Relaxed structures: amorphous In60W19Zn14Sn7 oxide

A learned potential made each cell by melting and quenching, and DFT then relaxed it at 0 K.

A cell of the glass, with its volume free (In22O65Sn3W7Zn5), relaxed in r2SCAN+rVV10:
102
Lattice="11.0322 0 0 0 11.0322 0 0 0 11.0322" pbc="T T T"
O 5.355 3.826 0.251
Sn 1.722 10.15 0.327
O 8.859 10.35 0.392
In 8.324 8.392 0.492
O 0.494 3.05 0.584
O 3.144 0.593 0.692
In 5.188 10.9 1.039
O 4.315 6.724 1.068
Sn 0.292 6.842 1.1
O 8.282 4.291 1.244
O 6.949 6.874 1.152
In 6.821 2.724 1.32
O 0.496 0.24 1.551
O 9.115 2.002 1.597
In 4.383 4.694 1.825
In 1.899 1.899 1.868
O 10.579 5.134 2.05
O 2.156 9.312 2.167
In 8.377 0.162 2.251
O 2.607 3.828 2.311
O 6.48 0.96 2.413
W 9.906 3.462 2.415
Zn 7.415 5.576 2.53
O 10.328 8.098 2.517
O 4.787 9.576 2.535
O 1.642 6.684 2.592
O 7.822 9.093 2.553
In 3.55 7.809 2.777
O 6.12 4.188 2.938
In 0.33 9.932 3.154
O 0.237 2.615 3.336
O 2.818 1.345 3.676
O 4.12 5.892 3.653
O 8.794 3.657 3.768
In 2.138 5.134 3.911
O 8.062 6.727 4.022
In 3.575 10.499 4.006
O 9.435 10.612 3.991
Zn 0.028 6.978 4.055
W 8.499 8.504 4.177
Zn 5.447 4.74 4.734
O 3.688 8.555 4.816
O 1.5 10.2 4.806
O 10.593 5.32 4.916
O 7.397 1.468 5.17
In 1.587 1.932 5.189
O 10.028 8.343 5.178
O 1.597 6.852 5.348
O 7.354 9.154 5.356
O 4.681 3.013 5.472
O 4.849 0.156 5.591
O 1.854 4.042 5.62
In 8.768 4.844 5.603
In 9.242 0.788 5.87
W 5.776 1.636 5.953
O 6.872 4.517 6.062
In 4.7 7.563 6.231
In 1.6 8.719 6.255
O 0.159 1.069 6.376
O 4.383 5.543 6.401
O 9.26 2.953 6.776
In 0.541 5.663 6.766
O 2.731 2.09 7.071
Sn 3.298 4.01 7.113
O 6.534 7.239 7.096
O 2.342 10.425 7.384
O 8.755 10.649 7.501
O 9.611 5.444 7.63
O 3.239 8.179 7.631
In 7.454 9.033 7.574
O 6.021 1.659 7.676
In 6.244 5.294 7.909
O 0.556 7.567 7.942
O 5.464 9.688 7.933
In 1.302 1.095 8.18
O 1.937 5.097 8.296
O 4.745 3.967 8.465
W 3.789 10.015 8.475
O 0.389 2.978 8.595
W 9.327 3.35 8.56
Zn 9.89 7.134 8.86
O 7.682 3.954 8.982
O 3.84 0.66 9.054
O 9.205 1.751 9.315
In 2.22 7.137 9.283
O 8.672 8.634 9.253
O 4.341 6.775 9.53
In 9.526 10.683 9.498
O 0.608 10.914 9.714
In 4.871 2.41 9.755
O 6.878 6.278 9.76
O 10.152 4.468 9.922
O 2.639 3.061 10.052
W 1.079 3.907 10.138
O 3.241 9.309 10.069
Zn 8.398 5.304 10.675
O 6.144 1.207 10.813
O 1.422 5.636 10.789
W 5.58 7.155 10.799
O 5.922 8.917 10.788
O 9.663 6.865 10.936
O 1.051 8.245 10.865

A cell of the glass, with its volume free (In22O63Sn2W7Zn5), relaxed in r2SCAN+rVV10:
99
Lattice="10.9216 0 0 0 10.9216 0 0 0 10.9216" pbc="T T T"
O 7.002 1.555 0.083
O 5.584 5.873 0.071
O 9.933 7.871 0.275
O 4.208 1.248 0.522
O 8.031 4.36 0.474
O 4.009 9.455 0.828
In 8.326 9.217 1.032
O 5.235 3.447 1.147
In 7.325 6.111 1.243
Zn 10.307 1.32 1.394
O 1.242 9.174 1.557
In 4.207 5.262 1.735
In 7.103 3 1.854
O 2.315 6.31 1.93
O 1.19 1.405 2
O 9.732 10.416 2.019
In 4.994 0.121 2.074
O 4.914 7.301 2.137
O 10.619 4.537 2.225
O 6.819 9.977 2.287
O 8.054 7.607 2.356
O 8.891 2.14 2.471
In 3.091 8.371 2.458
O 2.172 3.829 2.83
W 0.917 5.645 2.931
O 10.827 7.104 2.999
Zn 8.112 0.421 3.238
O 6.365 1.477 3.172
O 7.446 4.726 3.18
O 3.657 1.382 3.378
Zn 6.041 8.432 3.416
W 1.939 2.12 3.489
In 0.145 9.857 3.558
O 4.573 4.796 3.709
O 4.375 9.678 3.712
In 9.308 3.643 3.863
In 8.79 7.063 4.147
O 1.809 8.484 4.208
O 0.225 2.628 4.263
O 1.446 0.333 4.508
O 9.488 0.169 4.643
O 1.492 5.637 4.694
O 6.824 7.346 4.819
In 5.271 1.169 4.875
In 6.124 5.355 4.918
O 9.687 5.425 4.911
Zn 3.191 4.568 5.037
O 9.917 8.535 5.201
O 2.553 2.774 5.305
In 2.921 9.914 5.353
O 6.82 10.652 5.638
O 8.817 2.813 5.84
In 0.831 7.42 5.885
In 10.684 1.77 6.091
Sn 8.683 9.976 6.093
O 5.223 2.721 6.212
O 4.351 5.582 6.285
O 4.167 0.238 6.463
O 7.12 4.795 6.65
O 4.343 8.489 6.625
O 1.506 9.213 6.788
In 9.151 4.948 6.884
In 3.269 2.117 7.135
In 7.046 2.746 7.131
O 0.106 3.829 7.177
O 2.232 6.464 7.346
O 9.77 0.199 7.39
O 1.328 1.179 7.433
O 10.701 6.36 7.373
In 5.857 9.989 7.422
W 4.259 6.936 7.55
O 7.798 8.877 7.503
O 2.612 3.99 7.991
W 1.167 5.024 8.064
O 5.954 6.748 8.102
Sn 0.601 10.368 8.082
O 7.021 0.869 8.26
O 8.5 2.863 8.693
O 8.548 5.682 8.954
In 8.72 7.796 9.038
O 10.577 8.85 9.026
O 3.736 1.665 9.12
O 5.639 3.565 9.229
Zn 6.59 5.279 9.268
O 3.712 7.155 9.266
O 5.123 9.653 9.288
W 8.161 1.174 9.727
O 0.514 4.875 9.739
O 1.525 10.198 9.898
In 9.562 4.071 10.119
O 8.605 10.403 10.123
In 3.549 10.704 10.09
W 4.431 2.91 10.438
O 9.767 1.915 10.537
O 1.595 7.279 10.484
O 7.297 7.898 10.629
O 3.152 4.051 10.716
In 5.144 7.955 10.651
W 0.624 8.62 10.821

A cell of the glass, with its volume free (In22O65Sn3W7Zn5), relaxed in r2SCAN+rVV10:
102
Lattice="11.086 0 0 0 11.086 0 0 0 11.086" pbc="T T T"
O 10.249 5.923 0.103
In 10.265 1.252 0.208
In 8.961 4.22 0.212
O 4.383 9.283 0.227
O 8.389 0.203 0.305
O 2.093 4.792 0.399
In 3.72 7.316 0.417
O 4.524 3.78 0.454
O 0.763 2.542 0.768
O 7.079 4.974 0.874
In 0.854 6.496 1.137
O 3.826 1.397 1.301
O 9.128 9.136 1.328
O 9.113 2.52 1.546
O 0.282 10.943 1.574
In 4.575 10.593 1.829
Sn 7.816 1.05 2.104
W 4.607 3.075 2.053
O 6.626 10.52 2.217
O 6.182 2.138 2.345
O 2.95 6.884 2.287
O 0.168 8.193 2.283
In 1.747 1.51 2.412
O 9.024 5.211 2.697
O 6.348 7.356 2.666
Sn 7.072 5.516 2.808
W 10.474 9.803 2.754
O 0.513 5.399 2.884
O 3.073 3.15 3.018
O 9.205 0.043 3.068
O 5.314 4.509 3.095
O 2.863 10.979 3.177
Zn 4.508 7.441 3.353
O 4.658 9.377 3.638
In 10.066 6.765 3.723
In 7.045 9.14 3.747
O 0.32 1.979 3.866
In 10.452 3.82 3.869
O 9.098 8.596 3.857
In 2.066 6.01 4.238
O 8.649 2.66 4.3
O 0.225 10.091 4.34
O 7.434 0.249 4.873
O 6.944 5.526 4.874
O 4.05 6.333 4.896
O 0.604 7.34 4.919
W 3.546 10.512 4.943
O 1.049 4.465 5.218
Zn 5.117 4.607 5.161
O 9.445 5.324 5.288
O 4.957 0.272 5.575
O 2.362 0.623 5.607
In 0.249 0.79 5.589
W 7.817 1.79 5.637
O 6.273 2.81 5.566
O 6.511 8.567 5.667
O 3.244 9.047 5.94
In 10.848 8.584 6.236
O 9.453 1.319 6.539
O 3.957 3.734 6.512
W 7.993 5.373 6.486
In 4.884 7.624 6.529
In 1.927 3.788 6.841
O 9.146 9.514 6.863
In 5.031 1.961 7.123
O 8.399 3.681 7.075
In 7.161 9.922 7.127
O 0.561 10.349 7.141
O 6.2 5.724 7.237
O 0.797 2.14 7.32
O 8.717 6.764 7.315
O 6.983 1.026 7.424
O 3.449 6.648 7.638
O 0.283 7.282 7.89
O 3.867 0.645 8.215
O 5.513 9.044 8.163
In 9.939 2.481 8.25
In 1.767 0.453 8.425
In 4.454 4.951 8.408
Zn 9.977 10.353 8.366
In 2.093 7.791 8.648
O 2.349 4.395 8.822
O 5.365 3.146 8.884
In 9.977 6.596 9.22
O 2.593 9.715 9.194
O 7.967 10.381 9.183
O 10.869 0.671 9.389
Sn 4.54 10.186 9.444
Zn 7.264 1.218 9.49
O 8.343 5.314 9.469
O 10.98 3.833 9.595
O 8.72 2.441 9.924
O 9.786 8.69 9.855
O 2.472 2.029 9.984
O 4.768 6.279 10.086
Zn 4.445 2.097 10.24
In 6.741 6.182 10.305
O 5.63 0.527 10.365
W 1.532 3.57 10.358
O 1.855 7.376 10.648
O 7.077 8.212 10.77
W 8.397 9.403 10.783

A cell of the glass, with its volume free (In22O63Sn2W7Zn5), relaxed in r2SCAN+rVV10:
99
Lattice="10.8634 0 0 0 10.8634 0 0 0 10.8634" pbc="T T T"
O 8.267 3.313 0.088
O 2.514 7.009 0.22
O 1.629 1.682 0.323
O 3.346 4.385 0.282
O 5.2 10.331 0.473
In 3.356 0.426 0.604
In 4.532 6.514 0.621
O 0.217 7.947 0.626
O 5.307 2.628 0.65
O 0.186 4.361 0.743
O 8.962 5.896 0.893
O 7.521 0.963 1.342
In 9.058 7.89 1.415
In 1.986 8.364 1.77
O 10.195 0.773 1.85
In 7.031 2.869 1.931
O 6.946 7.356 1.966
Sn 3.926 3.541 2.066
In 5.957 9.206 2.079
O 4.135 8.128 2.153
O 8.13 9.601 2.214
O 2.119 10.325 2.25
O 3.506 1.533 2.422
O 4.611 5.463 2.405
In 1.168 1.561 2.459
Zn 0.314 4.518 2.631
W 8.789 0.365 2.849
O 8.012 4.393 2.848
O 2.08 3.634 2.956
In 6.562 5.815 3.306
O 5.473 3.244 3.364
O 1.918 6.948 3.366
O 10.082 7.526 3.356
O 10.496 2.93 3.638
O 7.966 1.752 3.757
O 5.553 10.473 3.779
Zn 3.869 7.034 3.861
In 3.308 10.766 3.949
O 9.592 10.491 4.274
O 1.556 0.982 4.494
O 0.233 5.216 4.51
W 0.451 7.06 4.555
In 8.752 3.702 4.688
O 3.934 8.926 4.899
In 1.279 3.121 4.999
O 5.117 6.025 4.955
In 5.086 2.438 5.145
O 7.835 5.74 5.106
O 1.041 8.781 5.075
O 6.953 8.644 5.217
W 5.745 9.888 5.645
O 4.266 0.666 5.803
In 0.191 10.561 5.805
O 3.241 3.142 5.899
Zn 8.339 7.573 5.98
O 10.47 1.701 6.079
O 6.703 3.388 6.072
O 2.083 6.539 6.109
O 10.186 7.093 6.179
O 6.8 0.338 6.251
Sn 6.298 5.423 6.434
In 2.702 8.533 6.546
O 9.281 3.917 6.803
O 0.925 3.978 6.96
In 2.911 4.878 7.117
O 1.906 10.428 7.051
O 4.947 9.254 7.202
O 9.348 9.738 7.243
Zn 7.149 1.886 7.368
In 10.455 5.584 7.541
O 7.199 6.886 7.46
In 2.998 1.335 7.553
W 10.308 2.503 7.702
O 4.884 5.133 7.82
O 8.874 1.665 8.292
O 0.894 1.556 8.419
O 2.77 7.995 8.578
O 3.072 3.283 8.658
O 6.125 2.279 8.878
O 10.787 8.493 8.94
W 8.975 9.66 9.014
O 8.93 5.552 9.12
O 1.012 6.028 9.086
O 7.319 10.388 9.101
O 3.894 0.527 9.292
O 10.585 3.672 9.294
In 4.336 9.363 9.278
In 7.019 6.758 9.495
In 4.956 3.799 9.642
W 1.325 7.729 9.781
Zn 0.93 0.244 9.936
O 9.917 10.735 10.042
O 5.378 7.869 10.122
O 8.462 8.203 10.102
In 1.671 3.586 10.21
In 6.409 0.959 10.423
O 2.097 9.608 10.431
W 9.414 4.6 10.642
O 6.071 5.295 10.577

A cell of the glass, with its volume free (In22O65Sn3W7Zn5), relaxed in r2SCAN+rVV10:
102
Lattice="10.9289 0 0 0 10.9289 0 0 0 10.9289" pbc="T T T"
O 9.582 6.635 0.174
O 4.637 1.299 0.253
In 9.469 2.368 0.328
In 0.316 10.349 0.282
O 2.604 3.388 0.461
O 1.224 5.892 0.592
O 5.963 8.857 0.584
W 5.022 10.459 0.633
O 7.134 5.465 0.672
W 2.913 5.164 0.805
W 6.587 3.752 0.864
O 3.612 7.105 0.89
O 1.491 8.695 1.05
Zn 2.815 1.521 1.147
O 4.804 4.882 1.41
In 5.734 6.934 1.408
O 10.779 1.206 1.503
In 7.963 9.523 1.635
O 8.351 3.453 1.824
In 10.732 7.353 1.816
O 10.018 9.376 1.798
O 6.451 0.067 1.855
O 3.822 10.281 2.037
O 5.858 2.888 2.329
O 7.475 7.704 2.502
In 2.989 8.294 2.598
O 2.606 4.96 2.725
O 10.401 5.583 2.945
O 8.692 0.394 2.982
O 3.326 1.901 2.95
Zn 4.181 3.755 3.172
O 4.729 7.308 3.245
O 1.395 0.28 3.348
W 10.471 0.758 3.288
In 6.92 1.44 3.535
O 1.204 7.559 3.465
In 8.887 4.432 3.68
O 10.376 2.384 3.861
W 3.207 0.425 4.095
In 1.159 5.466 4.212
In 6.411 7.649 4.34
O 2.982 9.53 4.433
O 5.081 0.501 4.45
O 7.453 3.234 4.593
O 7.586 5.916 4.883
O 10.394 10.481 4.877
O 4.62 3.907 5.032
O 6.984 9.366 5.161
In 1.146 8.54 5.287
O 1.608 3.678 5.48
O 10.242 4.768 5.513
O 7.694 0.753 5.558
O 2.769 1.169 5.645
Zn 8.794 9.52 5.707
O 1.802 6.599 5.905
Sn 5.938 5.064 5.991
O 10.038 7.949 6.075
O 5.568 7.017 6.26
Sn 6.028 10.834 6.265
O 9.914 2.323 6.367
In 7.807 2.567 6.599
In 8.964 6.069 6.624
In 3.654 2.878 6.701
In 10.823 0.43 6.759
W 0.312 3.587 6.792
O 1.321 9.818 6.925
O 5.664 1.887 7.065
O 7.43 4.553 7.247
O 4.472 10.025 7.182
O 4.496 4.748 7.494
In 2.7 6.025 7.672
O 0.831 1.935 7.775
O 7.029 9.669 7.82
O 9.475 10.125 7.772
O 1.865 4.071 7.957
O 10.279 4.614 7.988
In 5.412 8.247 8.003
In 10.742 8.39 8.116
O 7.916 1.364 8.371
O 3.417 7.826 8.394
In 2.792 10.519 8.423
O 3.455 1.694 8.529
O 9.242 6.906 8.528
O 1.034 6.767 8.944
W 8.107 10.629 9.148
In 5.574 1.851 9.237
Zn 5.244 5.323 9.238
O 6.188 6.938 9.435
O 1.046 9.473 9.424
In 1.753 2.626 9.581
Sn 10.642 5.558 9.836
O 3.331 5.428 9.938
O 6.43 0.041 9.998
Zn 7.988 7.193 10.045
O 9.518 0.462 10.236
O 5.515 3.698 10.178
In 2.465 7.989 10.249
O 3.873 9.808 10.195
O 8.324 9.161 10.303
O 10.849 3.621 10.36
O 1.78 0.83 10.627
O 7.461 2.51 10.705

A cell of the glass, with its volume free (In22O64Sn2W7Zn6), relaxed in r2SCAN+rVV10:
101
Lattice="11.0248 0 0 0 11.0248 0 0 0 11.0248" pbc="T T T"
O 7.34 6.118 0.071
O 1.496 9.559 0.128
O 3.002 1.322 0.28
O 10.186 7.48 0.517
W 7.484 9.927 0.48
In 6.307 1.767 0.669
O 9.811 2.938 0.835
W 0.384 4.08 0.787
In 10.689 9.45 1.002
Zn 3.667 2.882 1.1
In 3.344 6.921 1.167
O 10.951 0.701 1.298
O 7.239 3.593 1.279
In 2.875 10.599 1.28
O 6.018 9.545 1.464
O 7.688 0.616 1.714
O 3.867 4.691 1.672
O 10.227 5.098 1.81
In 8.658 6.857 1.761
O 8.555 9.077 1.883
O 1.53 3.386 1.979
O 5.36 6.901 1.985
O 3.491 8.853 2.156
O 4.887 1.591 2.34
In 5.863 4.884 2.325
O 1.912 6.235 2.462
In 8.805 3.595 2.712
Zn 0.72 1.752 3.005
O 0.08 9.254 3.042
O 2.121 0.433 3.076
O 7.766 5.494 3.107
Sn 5.269 8.51 3.136
In 6.587 0.825 3.498
In 0.559 7.124 3.642
In 2.847 4.684 3.665
Zn 9.181 9.388 3.747
O 10.222 2.547 3.772
O 9.527 7.373 3.803
O 7.485 2.663 4.09
O 5.336 10.25 4.121
O 4.956 4.383 4.173
Zn 1.171 10.144 4.326
In 3.62 1.129 4.356
O 6.868 8.09 4.528
O 2.347 2.824 4.629
O 3.936 7.613 4.597
O 8.202 10.799 4.696
O 1.232 5.412 4.961
In 8.133 6.455 5.078
O 5.373 1.518 5.304
In 9.108 1.684 5.343
O 1.267 8.227 5.333
O 0.095 0.427 5.404
O 2.852 10.3 5.415
Sn 6.098 3.385 5.556
In 6.61 9.756 5.816
W 3.249 8.573 5.946
O 7.326 4.87 6.037
In 1.163 3.601 6.208
O 9.651 6.058 6.533
O 10.305 2.857 6.715
In 0.58 6.748 6.74
O 7.638 2.362 6.774
O 4.776 9.041 6.756
O 4.861 3.957 7.094
W 0.211 0.502 7.237
O 1.636 1.747 7.408
O 2.725 7.575 7.408
O 9.454 0.325 7.505
In 8.797 4.277 7.472
O 1.013 10.007 7.524
O 1.335 5.046 7.72
O 6.801 10.257 7.746
O 7.249 6.869 8.199
In 7.57 0.992 8.376
O 5.392 1.662 8.48
O 0.321 7.752 8.594
Zn 5.108 10.06 8.669
W 5.205 3.4 8.827
O 6.99 3.893 8.918
In 2.794 5.55 9.043
O 3.31 10.536 9.069
O 3.277 3.491 9.164
In 2.014 8.883 9.244
In 2.472 1.466 9.342
O 0.259 0.666 9.384
O 9.475 4.742 9.447
O 5.016 5.586 9.41
O 5.217 8.296 9.627
W 6.331 6.91 9.661
In 10.391 6.493 9.781
O 8.666 1.923 9.929
O 2.823 7.19 10.248
O 6.609 0.12 10.334
O 7.568 8.525 10.413
O 0.626 2.732 10.483
Zn 8.008 4.2 10.599
W 10.223 1.325 10.747
O 5.167 3.133 10.744
O 1.07 5.315 10.712
O 9.282 10.595 10.81
